Relaxed point defects in Ba3Ta2O7 (I4/mmm)

Each is one defect in a periodic cell, named by the atoms that it adds and removes. Nearby atoms may have rearranged, and its site needn't be the most stable one. Unless it was free, the lattice is the bulk crystal's, which may come from another functional.

One O vacancy (Ba27O62Ta18), relaxed in r2SCAN:
107
Lattice="12.2467 0 0 -6.1234 -6.1234 10.8314 0 -24.4935 21.6629" pbc="T T T"
O 0 -2.045 2.047
Ta 2.046 -2.046 2.05
O 4.083 -2.043 2.051
Ta 6.123 -2.043 2.056
O 8.164 -2.043 2.051
Ta 10.201 -2.046 2.05
Ba 0 -4.072 4.041
Ba 4.084 -4.084 4.035
Ba 8.163 -4.084 4.035
O 0 -4.107 6.719
O 4.107 -4.107 6.719
O 8.14 -4.107 6.719
Ba 2.039 -6.123 6.799
Ba 6.123 -6.123 6.791
Ba 10.208 -6.123 6.799
Ta 0 -8.172 8.771
O 2.04 -8.165 8.777
Ta 4.085 -8.162 8.777
O 6.123 -8.167 8.786
Ta 8.162 -8.162 8.777
O 10.206 -8.165 8.777
O 0 -6.123 8.793
O 4.08 -6.123 8.786
O 8.167 -6.123 8.786
O 4.083 -12.247 10.84
O 8.164 -12.247 10.84
Ba 2.033 -10.213 10.824
Ba 6.123 -10.208 10.829
Ba 10.213 -10.213 10.824
O 0 -8.164 10.84
O 4.079 -8.168 10.829
O 8.168 -8.168 10.829
Ba -2.039 -6.123 10.829
Ba 2.039 -6.123 10.829
Ba 6.123 -6.123 10.827
O 0 -12.247 10.855
O 0 -14.292 12.888
O 4.08 -14.287 12.882
O 8.166 -14.287 12.882
O -2.045 -12.247 12.888
Ta 0 -12.247 12.882
O 2.045 -12.247 12.888
Ta 4.081 -12.247 12.888
O 6.123 -12.247 12.887
Ta 8.166 -12.247 12.888
O -4.08 -10.207 12.882
O 0 -10.202 12.888
O 4.08 -10.207 12.882
O 0 -16.333 14.935
O 4.073 -16.32 14.931
O 8.174 -16.32 14.931
Ba -2.039 -14.286 14.867
Ba 2.039 -14.286 14.867
Ba 6.123 -14.298 14.872
O -4.086 -12.247 14.935
O 0 -12.247 14.936
O 4.086 -12.247 14.935
O 2.016 -18.37 17.55
O 10.231 -18.37 17.55
Ba 0 -16.331 17.63
Ba 4.051 -16.298 17.634
Ba 8.195 -16.298 17.634
O -2.017 -14.264 17.55
O 2.017 -14.264 17.55
O 6.123 -14.263 17.55
O 2.041 -20.41 19.608
O 6.123 -20.418 19.594
O 10.206 -20.41 19.608
Ta -2.049 -18.37 19.603
O 0 -18.37 19.625
Ta 2.049 -18.37 19.603
O 4.075 -18.37 19.594
Ta 6.123 -18.37 19.585
O 8.171 -18.37 19.594
O -2.041 -16.33 19.608
O 2.041 -16.33 19.608
O 6.123 -16.322 19.594
O 6.123 -22.453 21.671
O 2.044 -22.449 21.661
O 10.202 -22.449 21.661
Ba 0 -20.409 21.661
Ba 4.09 -20.403 21.655
Ba 8.157 -20.403 21.655
O -2.045 -24.493 23.71
O 2.045 -24.493 23.71
O 6.123 -24.493 23.718
O -4.083 -22.451 23.714
O 4.083 -22.451 23.714
Ta 6.123 -22.451 23.719
Ta -2.046 -22.448 23.713
O 0 -22.448 23.71
Ta 2.046 -22.448 23.713
Ba 0 -24.493 25.639
Ba -4.072 -24.493 25.703
Ba 4.072 -24.493 25.703
O -2.05 -26.544 25.762
O 2.05 -26.544 25.762
O 6.123 -26.531 25.767
Ba -2.072 -26.565 28.465
Ba 2.072 -26.565 28.465
Ba 6.123 -26.533 28.461
Ta -4.085 -28.579 30.439
O -2.04 -28.576 30.44
Ta 0 -28.568 30.434
O 2.04 -28.576 30.44
Ta 4.085 -28.579 30.439
O 6.123 -28.573 30.449
